Relaxed point defects in As2Ga4O9 (P2/m)

Each is one defect in a periodic cell, named by the atoms that it adds and removes. Nearby atoms may have rearranged, and its site needn't be the most stable one. Unless it was free, the lattice is the bulk crystal's, which may come from another functional.

N in place of one O atom (As16Ga32NO71, charge -1), loosely relaxed in r2SCAN:
120
Lattice="0 -11.5835 0 -0.1049 -5.7917 11.0275 -11.3796 -5.7917 0.0486" pbc="T T T"
O -5.712 -11.708 0.026
O -5.713 -5.665 0.024
O 0.001 -2.898 0.001
O -11.29 -14.486 0.052
As -7.62 -14.478 0.124
As -9.474 -11.595 0.059
As -7.643 -8.687 0.129
As -9.475 -5.778 0.057
O -2.849 -13.034 0.732
O -2.821 -10.217 0.738
O -2.823 -7.16 0.738
O -2.847 -4.343 0.731
O -8.714 -14.481 1.515
O -8.463 -11.585 1.503
O -8.758 -8.689 1.512
O -8.466 -5.794 1.502
Ga -5.748 -11.589 1.807
Ga -5.748 -5.792 1.805
Ga -11.345 -14.481 1.878
Ga -11.347 -8.688 1.901
O -6.581 -15.824 2.547
O -4.261 -14.482 2.451
O -6.579 -13.142 2.548
O -6.581 -10.025 2.503
O -4.246 -8.69 2.468
O -6.58 -7.355 2.503
Ga -2.876 -13.019 2.743
Ga -2.875 -10.151 2.728
O -1.624 -8.688 2.748
Ga -2.875 -7.226 2.726
Ga -2.876 -4.358 2.743
O -10.532 -15.925 2.806
Ga -8.608 -15.941 2.848
O -10.531 -13.034 2.803
Ga -8.608 -13.021 2.849
O -4.187 -11.586 2.79
O -1.601 -11.591 2.77
Ga -8.612 -10.151 2.849
O -10.54 -10.135 2.84
O -10.54 -7.241 2.842
Ga -8.612 -7.227 2.849
O -4.188 -5.792 2.79
O -1.6 -5.785 2.768
O -1.63 -2.897 2.759
As -5.745 -8.691 3.441
As -5.75 -14.484 3.462
Ga -11.351 -17.355 3.722
Ga -11.35 -11.604 3.72
O -8.467 -17.377 4.078
O -8.369 -14.481 4.124
O -8.466 -11.584 4.077
O -8.36 -8.689 4.124
O -3.16 -13.142 4.679
O -3.137 -10.027 4.689
O -3.137 -7.349 4.687
O -3.16 -4.236 4.679
Ga -3.976 -11.585 5.419
As -2.168 -8.687 5.437
Ga -3.977 -5.792 5.418
O -11.382 -17.256 5.536
As -2.2 -14.481 5.453
O -11.38 -11.706 5.534
O -5.757 -11.526 5.512
O -5.757 -5.852 5.513
As -9.328 -14.482 5.648
As -9.348 -8.691 5.638
Ga -7.532 -17.384 5.683
Ga -7.531 -11.578 5.681
O -8.384 -18.941 6.396
O -8.34 -15.811 6.397
O -8.34 -13.151 6.395
O -8.383 -10.022 6.396
O -3.204 -14.481 6.917
O -3.062 -11.597 7.022
O -3.139 -8.688 6.957
O -3.061 -5.781 7.021
Ga -0.107 -11.547 7.304
Ga -0.106 -5.831 7.302
As -5.753 -8.685 7.637
As -5.742 -14.48 7.669
O -0.916 -15.951 8.095
O -0.916 -13.011 8.099
Ga -2.874 -10.155 8.229
O -0.947 -10.121 8.22
O -0.947 -7.256 8.22
Ga -2.874 -7.222 8.23
O -9.889 -17.358 8.339
O -7.315 -17.39 8.276
Ga -2.844 -15.922 8.252
O -9.859 -14.481 8.332
Ga -8.611 -13.019 8.35
Ga -2.844 -13.039 8.254
O -9.889 -11.603 8.338
O -7.316 -11.57 8.276
O -9.904 -20.272 8.362
Ga -8.659 -18.824 8.355
Ga -8.611 -15.941 8.352
Ga -8.658 -10.136 8.355
O -4.938 -15.821 8.59
O -4.938 -13.14 8.592
O -4.917 -10.018 8.551
O -7.255 -8.686 8.639
O -4.915 -7.356 8.554
O -7.255 -14.479 8.657
Ga -0.307 -14.482 9.175
Ga -0.155 -8.688 9.176
Ga -5.753 -17.389 9.271
Ga -5.753 -11.57 9.269
N -2.539 -14.48 9.527
O -3 -17.406 9.586
O -2.999 -11.553 9.586
O -2.734 -8.688 9.565
O -8.621 -18.798 10.371
O -8.624 -15.949 10.37
O -8.627 -13.01 10.37
O -8.618 -10.16 10.37
As -3.704 -14.482 10.841
As -1.994 -17.404 11.033
As -1.995 -11.558 11.032
As -3.841 -8.69 10.953

N in place of one O atom (As16Ga32NO71, charge +1, atomic moments summing to 1.3 μB), relaxed in r2SCAN:
120
Lattice="0 -11.5835 0 -0.1049 -5.7917 11.0275 -11.3796 -5.7917 0.0486" pbc="T T T"
O -5.69 -11.582 0.024
As -9.473 -5.793 0.045
As -7.63 -14.483 0.137
As -9.462 -11.584 0.053
As -7.627 -8.685 0.138
O -2.873 -13.019 0.703
O -2.871 -10.152 0.704
O -2.858 -7.224 0.709
O -2.856 -4.362 0.709
O -8.749 -14.479 1.512
O -8.465 -11.585 1.502
O -8.748 -8.692 1.512
O -8.476 -5.794 1.502
Ga -5.77 -11.584 1.804
Ga -5.751 -5.794 1.806
Ga -11.362 -14.442 1.884
Ga -11.363 -8.728 1.883
O -4.267 -14.488 2.438
O -4.267 -8.682 2.438
O -6.591 -15.831 2.536
O -6.588 -13.149 2.521
O -6.59 -10.021 2.52
O -6.589 -7.342 2.537
Ga -2.911 -13.03 2.714
O -1.634 -11.584 2.714
Ga -2.91 -10.139 2.715
O -1.641 -8.692 2.749
Ga -2.882 -7.224 2.726
O -1.606 -5.792 2.748
Ga -2.883 -4.361 2.727
O -1.642 -2.892 2.749
O -10.539 -15.898 2.801
Ga -8.603 -15.939 2.84
O -10.544 -13.03 2.842
Ga -8.617 -13.019 2.849
O -4.2 -11.585 2.786
Ga -8.617 -10.152 2.849
O -10.543 -10.139 2.843
O -10.539 -7.272 2.798
Ga -8.603 -7.232 2.841
O -4.187 -5.793 2.79
As -5.76 -14.483 3.446
As -5.759 -8.69 3.447
Ga -11.353 -17.377 3.522
Ga -11.366 -11.584 3.742
O -8.54 -17.377 4.092
O -8.361 -14.485 4.122
O -8.459 -11.585 4.076
O -8.362 -8.685 4.122
O -3.13 -13.134 4.676
O -3.129 -10.035 4.677
O -3.147 -7.359 4.68
O -3.15 -4.225 4.681
As -2.177 -14.486 5.426
Ga -3.966 -11.584 5.419
As -2.177 -8.682 5.426
Ga -3.972 -5.793 5.408
N -0.052 -11.587 5.512
O -5.751 -5.794 5.494
O -0.053 -5.792 5.512
As -9.308 -14.475 5.648
O -5.735 -11.578 5.577
As -9.31 -8.695 5.648
Ga -7.519 -17.376 5.657
Ga -7.514 -11.583 5.665
O -8.356 -18.927 6.397
O -8.357 -15.826 6.398
O -8.334 -13.152 6.392
O -8.341 -10.019 6.393
O -3.124 -14.476 6.952
O -2.947 -11.585 6.983
O -3.125 -8.692 6.952
O -3.027 -5.793 6.998
Ga -0.12 -5.794 7.331
As -5.725 -14.476 7.627
Ga -0.13 -11.585 7.552
As -5.726 -8.688 7.627
Ga -2.869 -15.942 8.225
O -0.941 -15.932 8.232
Ga -2.882 -13.023 8.234
Ga -2.881 -10.145 8.232
Ga -2.87 -7.225 8.226
O -0.942 -7.238 8.233
O -9.844 -20.269 8.325
O -7.284 -17.376 8.287
O -9.843 -14.485 8.325
O -0.946 -13.064 8.27
Ga -8.602 -13.017 8.346
O -9.88 -11.586 8.325
O -7.298 -11.584 8.283
Ga -8.604 -10.153 8.347
O -0.946 -10.105 8.269
Ga -8.575 -18.822 8.359
O -9.85 -17.377 8.362
Ga -8.574 -15.931 8.36
O -4.894 -13.13 8.54
O -4.896 -10.035 8.538
O -4.897 -15.811 8.552
O -7.218 -14.472 8.635
O -7.219 -8.696 8.636
O -4.897 -7.356 8.555
Ga -0.124 -14.518 9.19
Ga -0.123 -8.651 9.189
Ga -5.715 -17.375 9.271
Ga -5.735 -11.582 9.268
O -3.021 -17.375 9.572
O -2.736 -14.482 9.562
O -3.005 -11.583 9.571
O -2.737 -8.686 9.562
O -8.614 -18.809 10.37
O -8.612 -15.943 10.371
O -8.628 -13.016 10.364
O -8.628 -10.153 10.364
As -3.856 -14.478 10.936
As -3.857 -8.694 10.935
As -2.023 -17.377 11.021
O -0.105 -14.477 11.026
As -2.011 -11.585 11.03
O -0.106 -8.696 11.025
O -5.794 -11.582 11.051

N in place of one O atom (As16Ga32NO71, atomic moments summing to 0.6 μB), relaxed in r2SCAN:
120
Lattice="0 -11.5835 0 -0.1049 -5.7917 11.0275 -11.3796 -5.7917 0.0486" pbc="T T T"
O -5.686 -11.673 0.024
As -1.902 -11.586 0.01
O -11.373 -8.639 0.049
O -5.687 -5.878 0.025
As -9.467 -5.788 0.042
As -7.623 -14.462 0.115
As -7.625 -8.671 0.118
O -2.86 -13.009 0.728
O -2.86 -10.148 0.719
O -2.85 -7.222 0.729
O -2.855 -4.354 0.721
O -8.733 -14.463 1.496
O -8.467 -11.587 1.484
O -8.736 -8.681 1.499
O -8.448 -5.798 1.479
Ga -5.741 -11.586 1.808
Ga -5.745 -5.794 1.807
Ga -11.339 -14.456 1.889
Ga -11.343 -8.676 1.89
O -4.249 -8.681 2.449
O -6.579 -15.811 2.495
O -4.25 -14.471 2.451
O -6.576 -13.136 2.54
O -6.576 -10.018 2.488
O -6.576 -7.345 2.544
O -1.603 -11.581 2.726
Ga -2.866 -10.138 2.734
Ga -2.866 -4.351 2.736
O -10.53 -15.928 2.764
Ga -8.609 -15.94 2.814
O -10.535 -13.022 2.844
Ga -8.608 -13.015 2.844
Ga -2.879 -13.015 2.752
O -4.181 -11.572 2.803
Ga -8.611 -10.15 2.822
O -10.536 -10.124 2.826
O -1.622 -8.679 2.756
O -10.53 -7.227 2.8
Ga -8.607 -7.224 2.841
Ga -2.874 -7.221 2.754
O -4.18 -5.782 2.79
O -1.599 -5.788 2.761
O -1.625 -2.886 2.758
As -5.751 -14.488 3.443
As -5.75 -8.699 3.443
Ga -11.352 -17.358 3.686
Ga -11.351 -11.569 3.739
O -8.479 -17.365 4.065
O -8.358 -14.488 4.107
O -8.455 -11.575 4.062
O -8.355 -8.691 4.107
O -3.135 -13.139 4.699
O -3.108 -10.023 4.693
O -3.158 -7.359 4.699
O -3.136 -4.226 4.692
As -2.161 -14.483 5.445
Ga -3.956 -11.573 5.422
As -2.15 -8.679 5.447
Ga -3.963 -5.788 5.419
O -5.743 -17.346 5.528
O -5.733 -11.56 5.547
N -0.056 -11.45 5.515
As -9.324 -14.473 5.629
O -11.43 -11.558 5.563
As -9.317 -8.697 5.63
Ga -7.52 -17.368 5.654
Ga -7.513 -11.58 5.656
O -8.345 -18.932 6.374
O -8.367 -15.817 6.383
O -8.32 -13.151 6.376
O -8.339 -10.019 6.385
O -3.125 -14.482 6.967
O -3 -11.574 7.012
O -3.117 -8.698 6.968
O -3.021 -5.785 7.012
Ga -0.128 -5.779 7.338
Ga -0.127 -11.569 7.393
As -5.727 -14.489 7.628
As -5.725 -8.694 7.629
O -0.943 -15.916 8.248
Ga -2.875 -13.016 8.237
Ga -2.872 -7.225 8.233
O -0.944 -7.233 8.235
O -9.851 -20.264 8.316
Ga -8.599 -18.807 8.322
O -9.873 -17.372 8.347
O -7.294 -17.366 8.272
Ga -8.604 -15.931 8.343
Ga -2.869 -15.94 8.251
O -9.852 -14.473 8.318
Ga -8.603 -13.012 8.321
O -0.951 -13.02 8.28
O -9.878 -11.58 8.315
O -7.295 -11.575 8.285
Ga -8.606 -10.144 8.341
Ga -2.87 -10.147 8.261
O -0.949 -10.14 8.319
O -4.902 -13.136 8.532
O -4.901 -7.343 8.534
O -4.903 -15.81 8.581
O -7.227 -14.47 8.625
O -4.901 -10.017 8.578
O -7.226 -8.676 8.622
Ga -0.132 -14.47 9.184
Ga -0.133 -8.668 9.186
Ga -5.735 -17.377 9.268
Ga -5.73 -11.586 9.27
O -3.015 -17.377 9.59
O -2.744 -14.474 9.578
O -3.037 -11.588 9.597
O -2.748 -8.671 9.58
O -8.621 -18.8 10.347
O -8.632 -13.012 10.346
O -8.613 -15.938 10.356
O -8.619 -10.144 10.355
As -3.853 -14.469 10.961
As -2.012 -11.584 11.032
As -3.856 -8.675 10.963
O -11.477 -20.229 11.074
As -9.576 -17.373 11.063

N in place of one O atom (As16Ga32NO71, charge +3, atomic moments summing to 1.5 μB), loosely relaxed in r2SCAN:
120
Lattice="0 -11.5835 0 -0.1049 -5.7917 11.0275 -11.3796 -5.7917 0.0486" pbc="T T T"
As -1.905 -5.76 0.044
As -7.635 -14.437 0.129
As -7.704 -8.725 0.101
O -5.461 -6.231 0.123
As -4.466 -7.975 0.206
O -2.401 -9.929 0.382
O -2.781 -13.173 0.741
O -2.872 -4.347 0.728
O -2.982 -7.062 0.76
O -8.778 -14.46 1.484
O -8.521 -11.594 1.463
O -8.837 -8.669 1.468
O -8.434 -5.789 1.475
Ga -5.783 -11.596 1.767
Ga -11.351 -14.438 1.865
Ga -11.382 -8.605 1.966
Ga -5.803 -5.759 1.96
O -4.322 -8.611 2.176
O -6.629 -10.02 2.446
O -6.605 -15.765 2.457
O -4.271 -14.447 2.477
O -6.6 -13.114 2.527
O -6.623 -7.358 2.521
O -4.145 -11.518 2.622
O -1.602 -11.588 2.739
Ga -2.829 -10.156 2.689
O -10.594 -10.111 2.745
O -1.687 -8.669 2.679
O -10.577 -15.902 2.802
Ga -8.661 -15.924 2.821
Ga -8.669 -13.007 2.835
Ga -2.898 -13.004 2.771
Ga -8.674 -10.145 2.792
Ga -8.641 -7.215 2.839
Ga -2.854 -7.169 2.787
O -1.623 -5.746 2.771
Ga -2.904 -4.316 2.786
O -1.642 -2.874 2.817
O -10.593 -13.012 2.859
O -10.552 -7.194 2.857
O -4.206 -5.762 2.857
As -5.798 -8.726 3.368
As -5.785 -14.442 3.458
Ga -11.37 -11.536 3.749
Ga -11.375 -17.328 3.756
O -8.471 -17.355 4.046
O -8.539 -11.559 4.04
O -8.368 -14.47 4.093
O -8.332 -8.701 4.078
O -3.194 -10.006 4.609
O -3.177 -13.136 4.732
O -3.192 -7.37 4.685
O -3.147 -4.199 4.751
O -5.773 -11.576 5.395
Ga -4.002 -11.552 5.389
As -2.191 -8.712 5.405
Ga -3.977 -5.776 5.449
O -5.751 -17.276 5.521
As -2.175 -14.471 5.499
O -0.122 -11.55 5.52
O -0.069 -5.601 5.508
Ga -7.527 -17.369 5.646
As -9.306 -14.468 5.633
Ga -7.543 -11.585 5.596
As -9.288 -8.711 5.619
O -8.309 -18.957 6.356
O -8.339 -15.806 6.376
O -8.296 -13.147 6.377
O -8.297 -10.028 6.382
O -3.14 -8.747 6.931
O -3.109 -11.552 7.007
O -3.018 -5.804 7.033
O -3.091 -14.526 7.127
Ga -0.102 -11.601 7.333
Ga -0.1 -5.737 7.317
As -5.644 -14.553 7.707
As -5.724 -8.734 7.656
O -0.911 -7.276 8.064
Ga -2.844 -12.962 8.165
Ga -2.855 -10.159 8.25
Ga -2.861 -7.293 8.168
O -9.829 -20.283 8.295
Ga -8.588 -18.824 8.3
O -9.87 -17.398 8.301
O -7.291 -17.388 8.258
Ga -8.588 -15.963 8.315
O -9.806 -14.484 8.308
O -0.965 -13.052 8.27
Ga -8.568 -13.025 8.309
O -9.85 -11.585 8.305
O -7.244 -11.615 8.328
Ga -8.576 -10.156 8.324
O -0.925 -10.159 8.251
Ga -2.835 -16.072 8.378
O -0.936 -15.924 8.368
O -4.89 -7.385 8.544
O -4.829 -15.906 8.596
O -7.22 -8.695 8.633
O -7.165 -14.52 8.651
O -4.9 -10.051 8.667
O -4.769 -13.252 8.793
Ga -0.119 -8.653 9.026
Ga -11.44 -20.247 9.244
Ga -5.752 -17.437 9.259
Ga -5.69 -11.626 9.271
O -2.722 -17.659 9.634
O -2.963 -11.614 9.586
O -2.733 -8.743 9.553
O -8.628 -18.802 10.33
O -8.707 -15.932 10.333
O -8.613 -13.015 10.331
O -8.553 -10.162 10.348
N -2.976 -15.125 10.423
As -3.861 -8.721 10.936
O -0.379 -8.166 10.939
As -1.575 -18.015 10.957
As -9.626 -17.423 11.042
O -5.811 -17.32 11.025
As -9.539 -11.566 11.047
O -11.456 -20.018 11.062

N in place of one O atom (As16Ga32NO71, charge +2, atomic moments summing to 0.8 μB), loosely relaxed in r2SCAN:
120
Lattice="0 -11.5835 0 -0.1049 -5.7917 11.0275 -11.3796 -5.7917 0.0486" pbc="T T T"
O -5.661 -11.644 0.045
O -5.655 -5.743 0.048
As -7.657 -14.478 0.123
As -1.876 -11.596 0.061
As -7.626 -8.686 0.122
As -3.718 -8.69 0.06
As -1.877 -5.783 0.063
O -2.862 -12.996 0.732
O -2.861 -4.383 0.734
O -2.824 -10.147 0.808
O -2.827 -7.231 0.808
O -8.782 -14.481 1.51
O -8.467 -11.593 1.482
O -8.75 -8.688 1.492
O -8.469 -5.786 1.48
Ga -5.749 -11.595 1.82
Ga -5.747 -5.783 1.823
Ga -11.343 -8.689 1.88
O -4.246 -8.689 2.431
O -6.57 -15.809 2.532
O -4.247 -14.482 2.466
O -6.569 -13.154 2.534
O -6.576 -10.021 2.484
O -6.575 -7.355 2.49
Ga -8.531 -15.949 2.843
Ga -11.336 -14.48 2.792
Ga -8.53 -13.013 2.845
Ga -2.878 -13.032 2.754
O -4.205 -11.611 2.838
O -1.608 -11.583 2.782
Ga -2.93 -10.188 2.806
O -10.528 -10.108 2.834
Ga -8.602 -10.148 2.822
O -10.528 -7.269 2.835
Ga -8.602 -7.23 2.825
Ga -2.93 -7.19 2.806
O -4.204 -5.767 2.841
O -1.607 -5.795 2.784
Ga -2.877 -4.345 2.757
O -1.618 -2.896 2.753
O -10.49 -16.022 2.917
O -10.489 -12.939 2.919
O -1.714 -8.689 2.924
As -5.771 -8.69 3.422
As -5.734 -14.482 3.478
Ga -11.369 -17.484 3.759
Ga -11.368 -11.476 3.76
O -8.441 -17.393 4.052
O -8.366 -14.482 4.12
O -8.439 -11.567 4.05
O -8.3 -8.689 4.094
O -3.112 -13.139 4.702
O -3.224 -10.012 4.722
O -3.224 -7.366 4.722
O -3.109 -4.237 4.704
As -2.163 -14.477 5.445
Ga -4.006 -11.598 5.404
Ga -4.004 -5.779 5.402
O -11.383 -17.162 5.523
O -5.758 -17.167 5.536
O -11.378 -11.798 5.523
O -5.759 -11.792 5.54
As -2.239 -8.689 5.485
Ga -7.518 -17.348 5.645
Ga -7.52 -11.613 5.645
As -9.225 -8.689 5.631
As -9.324 -14.482 5.656
O -8.257 -18.937 6.38
O -8.351 -15.809 6.397
O -8.354 -13.151 6.396
O -8.257 -10.024 6.381
O -3.179 -14.48 6.954
O -3.108 -11.524 7.014
O -3.166 -8.69 7.013
O -3.107 -5.854 7.013
Ga -0.072 -11.448 7.268
Ga -0.073 -5.929 7.269
As -5.701 -14.48 7.669
As -5.694 -8.691 7.695
O -0.987 -15.972 7.832
O -0.987 -12.987 7.834
Ga -2.897 -15.984 8.145
Ga -2.897 -12.977 8.147
O -9.771 -20.272 8.211
Ga -8.539 -18.786 8.326
O -9.862 -17.385 8.301
O -7.262 -17.35 8.305
Ga -8.587 -15.934 8.343
O -9.843 -14.482 8.321
Ga -8.589 -13.028 8.341
O -9.862 -11.575 8.302
O -7.263 -11.611 8.306
Ga -8.539 -10.174 8.327
Ga -2.868 -10.145 8.276
O -0.94 -10.121 8.252
O -0.94 -7.257 8.253
Ga -2.868 -7.232 8.276
Ga -0.158 -14.48 8.44
O -4.838 -15.787 8.639
O -4.837 -13.175 8.641
O -4.882 -10.024 8.638
O -4.881 -7.355 8.635
O -7.201 -14.479 8.656
O -7.218 -8.688 8.662
Ga -0.122 -8.69 9.189
Ga -5.706 -17.36 9.296
Ga -5.707 -11.603 9.298
O -2.918 -17.325 9.594
O -2.917 -11.635 9.595
O -2.718 -8.688 9.611
N -2.456 -14.48 9.68
O -1.198 -14.479 10.129
O -8.687 -18.833 10.341
O -8.684 -10.126 10.341
O -8.616 -15.949 10.354
O -8.623 -13.012 10.354
As -3.859 -8.69 10.964
As -9.577 -17.361 11.065
O -11.482 -14.484 11.075
As -9.579 -11.596 11.063
